Relaxed structures: BaCa2P2

In BaCa2P2, every P atom was replaced by As, Sb or Bi. Each began in the structure of BaCa2P2, and the atoms and the lattice relaxed within its symmetry.

BaCa2P2 (P-3m1), relaxed in WC (GPAW):
{"group": "P-3m1", "cell": {"a": 4.73, "c": 7.744}, "sites": [["Ba", "1a", 0, 0, 0], ["Ca", "2d", "1/3", "2/3", 0.3616], ["P", "2d", "1/3", "2/3", 0.7432]]}

BaCa2As2 (P-3m1), relaxed in WC (GPAW):
{"group": "P-3m1", "cell": {"a": 4.843, "c": 7.89}, "sites": [["As", "2d", "1/3", "2/3", 0.746], ["Ba", "1a", 0, 0, 0], ["Ca", "2d", "1/3", "2/3", 0.3616]]}

BaCa2Sb2 (P-3m1), relaxed in WC (GPAW):
{"group": "P-3m1", "cell": {"a": 5.141, "c": 8.216}, "sites": [["Ba", "1a", 0, 0, 0], ["Ca", "2d", "1/3", "2/3", 0.3618], ["Sb", "2d", "1/3", "2/3", 0.7518]]}

BaCa2Bi2 (P-3m1), relaxed in PBEsol (Quantum ESPRESSO):
{"group": "P-3m1", "cell": {"a": 5.225, "c": 8.331}, "sites": [["Ba", "1a", 0, 0, 0], ["Bi", "2d", "1/3", "2/3", 0.7543], ["Ca", "2d", "1/3", "2/3", 0.3623]]}

BaCa2Bi2 (P-3m1), relaxed in WC (GPAW):
{"group": "P-3m1", "cell": {"a": 5.231, "c": 8.331}, "sites": [["Ba", "1a", 0, 0, 0], ["Bi", "2d", "1/3", "2/3", 0.7547], ["Ca", "2d", "1/3", "2/3", 0.362]]}

BaCa2As2 (P-3m1), held on the lattice of BaCa2P2, relaxed in WC (GPAW):
{"group": "P-3m1", "cell": {"a": 4.73, "c": 7.743}, "sites": [["As", "2d", "1/3", "2/3", 0.7487], ["Ba", "1a", 0, 0, 0], ["Ca", "2d", "1/3", "2/3", 0.3623]]}
